Relaxed structures: P-31c Ti3O(0001) on P63/mmc MoSe2(0001)

3 cells of Ti3O(0001) on 7 of MoSe2(0001), with [01-10] along [5-4-10]; the film is strained by −1.4% and −1.4% in the plane and +0.9% along its normal. The learned potential PET-MAD placed the film on the substrate, for up to three pairs of terminations. DFT then relaxed up to 6 Å on each side of the interface, with the rest of the substrate held and the rest of the film rigid, and the same atoms of each slab alone.

The interface (28 Mo, 18 O, 56 Se and 54 Ti atoms), relaxed in r2SCAN+rVV10:
156
Lattice="-1.655 8.5995 0 -6.6199 -5.733 0 0 0 51.2" pbc="T T F"
Se -6.615 -1.911 6.633
Se -3.305 -1.911 6.633
Se -4.96 0.955 6.633
Se -1.65 0.955 6.633
Se -6.615 3.822 6.633
Se -3.305 3.822 6.633
Se -1.65 6.688 6.633
Mo -6.617 -3.823 8.288
Mo -4.962 -0.956 8.288
Mo -1.652 -0.956 8.288
Mo -6.617 1.91 8.288
Mo -3.307 1.91 8.288
Mo -4.962 4.777 8.288
Mo -1.652 4.777 8.288
Se -6.617 -1.912 9.937
Se -3.307 -1.912 9.937
Se -4.962 0.954 9.937
Se -1.653 0.954 9.937
Se -6.617 3.821 9.937
Se -3.308 3.821 9.937
Se -1.653 6.687 9.937
Se -6.62 -3.822 13.222
Se -4.965 -0.955 13.222
Se -1.655 -0.956 13.222
Se -6.62 1.911 13.222
Se -3.31 1.911 13.222
Se -4.965 4.777 13.222
Se -1.655 4.777 13.222
Mo -6.62 -1.911 14.881
Mo -3.31 -1.911 14.881
Mo -4.965 0.956 14.881
Mo -1.655 0.955 14.881
Mo -6.62 3.822 14.881
Mo -3.31 3.822 14.881
Mo -1.655 6.689 14.881
Se -6.62 -3.822 16.541
Se -4.965 -0.955 16.541
Se -1.655 -0.956 16.541
Se -6.62 1.911 16.541
Se -3.31 1.911 16.541
Se -4.965 4.777 16.541
Se -1.655 4.777 16.541
Se -6.62 -1.911 19.785
Se -3.31 -1.911 19.785
Se -4.965 0.956 19.785
Se -1.655 0.955 19.785
Se -6.62 3.822 19.785
Se -3.31 3.822 19.785
Se -1.655 6.689 19.785
Mo -6.62 -3.822 21.444
Mo -4.965 -0.955 21.444
Mo -1.655 -0.956 21.444
Mo -6.62 1.911 21.444
Mo -3.31 1.911 21.444
Mo -4.965 4.777 21.444
Mo -1.655 4.777 21.444
Se -6.62 -1.911 23.103
Se -3.31 -1.911 23.103
Se -4.965 0.956 23.103
Se -1.655 0.955 23.103
Se -6.62 3.822 23.103
Se -3.31 3.822 23.103
Se -1.655 6.689 23.103
Se -3.274 1.846 26.241
Se -6.573 -3.869 26.298
Se -4.945 -0.999 26.26
Se -1.652 -0.967 26.292
Se -6.607 1.86 26.295
Se -4.987 4.74 26.259
Se -1.61 4.766 26.252
Mo -3.307 -1.954 27.901
Mo -6.588 -1.943 27.907
Mo -4.914 0.899 27.894
Mo -1.621 0.948 27.945
Mo -3.288 3.778 27.851
Mo -1.673 6.664 27.932
Mo -6.59 3.752 27.959
Se -3.295 1.911 29.589
Se -4.902 4.718 29.601
Se -1.659 4.723 29.558
Se -6.545 -3.81 29.714
Se -4.944 -0.987 29.749
Se -1.71 -0.974 29.702
Se -6.581 1.783 29.668
Ti -6.541 3.341 31.726
Ti -1.244 1.31 31.797
Ti -2.205 6.954 31.884
Ti -5.576 -2.499 31.966
Ti -3.342 -0.688 31.976
Ti -6.04 0.398 31.968
Ti -3.828 2.336 32.035
Ti -1.642 4.193 32.024
Ti -4.381 5.084 32.042
Ti -8.221 2.889 34.028
Ti -4.412 -3.785 34.141
Ti -2.789 0.966 34.144
Ti -5.538 1.922 34.135
Ti -0.585 2.801 34.133
Ti -2.211 -1.897 34.181
Ti -4.976 -0.935 34.177
Ti -3.284 3.853 34.238
Ti -1.114 5.768 34.172
O -6.065 -4.145 35.383
O -3.879 -2.209 35.424
O -4.426 0.656 35.417
O -7.178 1.632 35.394
O -2.204 2.537 35.427
O -2.747 5.452 35.439
Ti -5.515 -2.556 36.678
Ti -3.349 -0.625 36.691
Ti -6.068 0.378 36.683
Ti -1.093 1.295 36.671
Ti -3.846 2.226 36.686
Ti -6.636 3.199 36.668
Ti -1.664 4.147 36.68
Ti -4.406 5.152 36.693
Ti -2.188 7.026 36.679
Ti -7.151 -2.852 38.907
Ti -4.987 -0.93 38.905
Ti -0.022 0.025 38.905
Ti -2.772 0.938 38.906
Ti -5.496 1.925 38.907
Ti -3.332 3.847 38.905
Ti -6.082 4.76 38.906
Ti -1.117 5.715 38.906
Ti -3.841 6.703 38.907
O -6.073 -4.134 40.182
O -6.627 -1.267 40.174
O -1.662 -0.312 40.174
O -4.418 0.643 40.182
O -4.972 3.51 40.174
O -2.763 5.421 40.182
Ti -5.54 -2.542 41.424
Ti -3.311 -0.618 41.428
Ti -6.065 0.308 41.426
Ti -1.1 1.264 41.426
Ti -3.885 2.235 41.424
Ti -6.621 3.204 41.428
Ti -1.656 4.159 41.428
Ti -4.41 5.086 41.426
Ti -2.23 7.013 41.424
Ti -4.454 -3.768 43.695
Ti -4.913 -0.933 43.699
Ti -2.799 1.01 43.695
Ti -5.542 1.867 43.692
Ti -0.577 2.822 43.692
Ti -8.223 2.889 43.699
Ti -3.258 3.844 43.699
Ti -1.144 5.787 43.695
Ti -3.887 6.644 43.692
O -6.071 -4.13 44.656
O -3.865 -2.221 44.658
O -4.416 0.647 44.656
O -7.175 1.601 44.658
O -2.21 2.556 44.658
O -2.761 5.425 44.656

The strained slab of P-31c Ti3O(0001) alone (18 O and 54 Ti atoms), relaxed in r2SCAN+rVV10:
72
Lattice="-1.655 8.5995 0 -6.6199 -5.733 0 0 0 25.92" pbc="T T F"
Ti -5.505 -2.528 6.606
Ti -3.272 -0.631 6.602
Ti -6.053 0.318 6.604
Ti -1.087 1.274 6.604
Ti -3.849 2.249 6.606
Ti -6.581 3.191 6.601
Ti -1.617 4.147 6.601
Ti -4.397 5.095 6.604
Ti -2.194 7.027 6.607
Ti -4.415 -3.807 8.792
Ti -4.916 -0.955 8.791
Ti -7.725 0.015 8.793
Ti -2.759 0.97 8.792
Ti -5.512 1.87 8.793
Ti -0.547 2.826 8.794
Ti -8.226 2.867 8.791
Ti -3.262 3.822 8.791
Ti -3.856 6.648 8.793
O -6.05 -4.146 10.069
O -3.846 -2.235 10.071
O -4.395 0.632 10.069
O -7.156 1.587 10.071
O -2.191 2.542 10.071
O -2.74 5.409 10.07
Ti -5.484 -2.567 11.338
Ti -3.316 -0.648 11.339
Ti -6.045 0.337 11.34
Ti -1.08 1.292 11.339
Ti -3.829 2.211 11.338
Ti -6.626 3.174 11.339
Ti -1.661 4.13 11.339
Ti -4.39 5.114 11.34
Ti -2.174 6.988 11.338
Ti -6.62 -5.725 13.559
Ti -7.129 -2.869 13.562
Ti -4.965 -0.947 13.559
Ti -7.715 -0.034 13.56
Ti -2.75 0.921 13.56
Ti -5.474 1.908 13.562
Ti -3.31 3.83 13.559
Ti -6.06 4.743 13.56
Ti -3.819 6.686 13.562
O -6.051 -4.151 14.836
O -6.605 -1.284 14.828
O -1.64 -0.329 14.828
O -4.396 0.626 14.836
O -4.95 3.493 14.828
O -2.741 5.404 14.836
Ti -5.518 -2.559 16.078
Ti -3.289 -0.635 16.083
Ti -6.043 0.291 16.08
Ti -1.079 1.247 16.08
Ti -3.863 2.218 16.078
Ti -6.599 3.187 16.083
Ti -1.634 4.143 16.083
Ti -4.388 5.069 16.08
Ti -2.208 6.996 16.078
Ti -4.432 -3.784 18.349
Ti -2.777 0.993 18.349
Ti -5.52 1.85 18.346
Ti -0.555 2.805 18.346
Ti -1.122 5.771 18.349
Ti -3.865 6.627 18.346
Ti -4.891 -0.95 18.353
Ti -8.201 2.872 18.353
Ti -3.236 3.827 18.353
O -6.049 -4.147 19.31
O -3.843 -2.238 19.313
O -4.394 0.63 19.31
O -7.153 1.584 19.313
O -2.188 2.539 19.313
O -2.739 5.408 19.31

The interface (28 Mo, 18 O, 56 Se and 54 Ti atoms), relaxed in r2SCAN+rVV10:
156
Lattice="-1.655 8.5995 0 -6.6199 -5.733 0 0 0 53.76" pbc="T T F"
Se -6.615 -1.911 7.357
Se -3.305 -1.911 7.357
Se -4.96 0.955 7.357
Se -1.65 0.955 7.357
Se -6.615 3.822 7.357
Se -3.305 3.822 7.357
Se -1.65 6.688 7.357
Mo -6.617 -3.823 9.012
Mo -4.962 -0.956 9.012
Mo -1.652 -0.956 9.012
Mo -6.617 1.91 9.012
Mo -3.307 1.91 9.012
Mo -4.962 4.777 9.012
Mo -1.652 4.777 9.012
Se -6.617 -1.912 10.661
Se -3.307 -1.912 10.661
Se -4.962 0.954 10.661
Se -1.653 0.954 10.661
Se -6.617 3.821 10.661
Se -3.308 3.821 10.661
Se -1.653 6.687 10.661
Se -6.62 -3.822 13.946
Se -4.965 -0.955 13.946
Se -1.655 -0.956 13.946
Se -6.62 1.911 13.946
Se -3.31 1.911 13.946
Se -4.965 4.777 13.946
Se -1.655 4.777 13.946
Mo -6.62 -1.911 15.605
Mo -3.31 -1.911 15.605
Mo -4.965 0.956 15.605
Mo -1.655 0.955 15.605
Mo -6.62 3.822 15.605
Mo -3.31 3.822 15.605
Mo -1.655 6.689 15.605
Se -6.62 -3.822 17.264
Se -4.965 -0.955 17.264
Se -1.655 -0.956 17.264
Se -6.62 1.911 17.264
Se -3.31 1.911 17.264
Se -4.965 4.777 17.264
Se -1.655 4.777 17.264
Se -6.62 -1.911 20.509
Se -3.31 -1.911 20.509
Se -4.965 0.956 20.509
Se -1.655 0.955 20.509
Se -6.62 3.822 20.509
Se -3.31 3.822 20.509
Se -1.655 6.689 20.509
Mo -6.62 -3.822 22.168
Mo -4.965 -0.955 22.168
Mo -1.655 -0.956 22.168
Mo -6.62 1.911 22.168
Mo -3.31 1.911 22.168
Mo -4.965 4.777 22.168
Mo -1.655 4.777 22.168
Se -6.62 -1.911 23.827
Se -3.31 -1.911 23.827
Se -4.965 0.956 23.827
Se -1.655 0.955 23.827
Se -6.62 3.822 23.827
Se -3.31 3.822 23.827
Se -1.655 6.689 23.827
Se -6.586 -3.819 27.034
Se -4.975 -0.966 27.012
Se -1.629 -0.992 27.017
Se -6.628 1.914 27.029
Se -3.272 1.924 27.01
Se -4.948 4.746 27.035
Se -1.639 4.768 27.064
Mo -4.944 0.966 28.641
Mo -6.608 -1.923 28.714
Mo -3.313 -1.928 28.657
Mo -1.622 0.928 28.654
Mo -6.605 3.812 28.698
Mo -3.294 3.815 28.712
Mo -1.636 6.676 28.714
Se -1.699 -0.977 30.312
Se -4.928 -0.897 30.297
Se -3.259 1.848 30.293
Se -6.62 -3.858 30.368
Se -6.564 1.899 30.359
Se -4.965 4.793 30.37
Se -1.64 4.768 30.397
O -5.432 -2.024 32.762
O -3.802 2.941 32.769
O -1.987 7.652 32.756
Ti -6.49 -5.118 33.741
Ti -4.294 -3.206 33.728
Ti -7.03 -2.271 33.747
Ti -2.015 -1.244 33.654
Ti -4.844 -0.417 33.662
Ti -7.585 0.658 33.737
Ti -2.706 1.621 33.663
Ti -5.393 2.549 33.746
Ti -3.209 4.442 33.749
Ti -5.941 -3.528 35.944
Ti -3.7 -1.605 35.899
Ti -6.5 -0.646 35.919
Ti -1.547 0.338 35.899
Ti -4.306 1.226 35.897
Ti -7.04 2.223 35.947
Ti -2.078 3.175 35.922
Ti -4.847 4.136 35.947
Ti -2.633 6.03 35.917
O -3.185 -0.014 37.181
O -5.94 0.936 37.192
O -0.984 1.901 37.192
O -6.494 3.809 37.205
O -1.529 4.765 37.193
O -4.282 5.729 37.193
Ti -6.484 -5.084 38.461
Ti -4.27 -3.218 38.464
Ti -7.07 -2.245 38.463
Ti -2.105 -1.29 38.463
Ti -4.829 -0.306 38.461
Ti -7.58 0.604 38.464
Ti -2.615 1.56 38.464
Ti -5.415 2.532 38.463
Ti -3.174 4.471 38.461
Ti -5.957 -3.497 40.692
Ti -3.745 -1.63 40.694
Ti -6.467 -0.645 40.693
Ti -1.502 0.31 40.693
Ti -4.302 1.28 40.692
Ti -7.055 2.192 40.694
Ti -2.09 3.147 40.694
Ti -4.812 4.133 40.693
Ti -2.647 6.058 40.692
O -5.389 -1.922 41.959
O -5.94 0.941 41.969
O -0.975 1.897 41.969
O -3.734 2.856 41.959
O -4.285 5.719 41.969
O -2.079 7.633 41.959
Ti -6.504 -5.109 43.214
Ti -4.279 -3.18 43.212
Ti -7.03 -2.255 43.211
Ti -2.065 -1.3 43.211
Ti -4.85 -0.332 43.214
Ti -7.589 0.642 43.212
Ti -2.624 1.598 43.212
Ti -5.375 2.522 43.211
Ti -3.195 4.446 43.214
Ti -5.993 -3.53 45.431
Ti -3.702 -1.642 45.429
Ti -6.476 -0.605 45.433
Ti -1.511 0.35 45.433
Ti -4.338 1.247 45.431
Ti -7.012 2.18 45.429
Ti -2.047 3.136 45.429
Ti -4.821 4.173 45.433
Ti -2.683 6.025 45.431
O -5.943 0.941 46.449
O -0.979 1.897 46.449
O -4.288 5.719 46.449

The strained slab of P-31c Ti3O(0001) alone (18 O and 54 Ti atoms), relaxed in r2SCAN+rVV10:
72
Lattice="-1.655 8.5995 0 -6.6199 -5.733 0 0 0 26.88" pbc="T T F"
O -5.389 -1.928 6.58
O -3.734 2.85 6.58
O -2.079 7.627 6.58
Ti -6.502 -5.151 7.578
Ti -4.307 -3.17 7.572
Ti -7.008 -2.229 7.575
Ti -2.043 -1.273 7.575
Ti -4.847 -0.373 7.578
Ti -7.617 0.652 7.572
Ti -2.652 1.607 7.572
Ti -5.353 2.549 7.575
Ti -3.192 4.404 7.578
Ti -5.945 -3.538 9.782
Ti -3.717 -1.602 9.784
Ti -6.501 -0.634 9.785
Ti -1.536 0.322 9.785
Ti -4.29 1.24 9.782
Ti -7.027 2.22 9.784
Ti -2.062 3.175 9.784
Ti -4.846 4.144 9.785
Ti -2.635 6.017 9.782
O -3.181 -0.014 11.057
O -5.938 0.944 11.056
O -0.973 1.899 11.056
O -6.491 3.808 11.057
O -1.526 4.763 11.057
O -4.283 5.721 11.056
Ti -6.48 -5.084 12.322
Ti -4.266 -3.219 12.325
Ti -7.066 -2.246 12.324
Ti -2.101 -1.291 12.324
Ti -4.825 -0.307 12.322
Ti -7.575 0.603 12.325
Ti -2.611 1.559 12.325
Ti -5.411 2.531 12.324
Ti -3.17 4.471 12.322
Ti -5.953 -3.498 14.553
Ti -3.741 -1.631 14.555
Ti -6.463 -0.646 14.554
Ti -1.498 0.31 14.554
Ti -4.298 1.279 14.553
Ti -7.051 2.191 14.555
Ti -2.086 3.147 14.555
Ti -4.808 4.132 14.554
Ti -2.643 6.057 14.553
O -5.385 -1.923 15.82
O -5.936 0.94 15.83
O -0.971 1.896 15.83
O -3.73 2.855 15.82
O -4.281 5.718 15.83
O -2.075 7.632 15.82
Ti -6.5 -5.11 17.075
Ti -4.275 -3.181 17.073
Ti -7.026 -2.256 17.073
Ti -2.061 -1.301 17.073
Ti -4.846 -0.333 17.075
Ti -7.585 0.641 17.073
Ti -2.62 1.597 17.073
Ti -5.371 2.521 17.073
Ti -3.19 4.445 17.075
Ti -5.989 -3.531 19.292
Ti -3.698 -1.643 19.291
Ti -6.472 -0.606 19.294
Ti -1.507 0.35 19.294
Ti -4.334 1.246 19.292
Ti -7.008 2.179 19.291
Ti -2.043 3.135 19.291
Ti -4.817 4.172 19.294
Ti -2.679 6.024 19.292
O -5.939 0.94 20.31
O -0.974 1.896 20.31
O -4.284 5.718 20.31
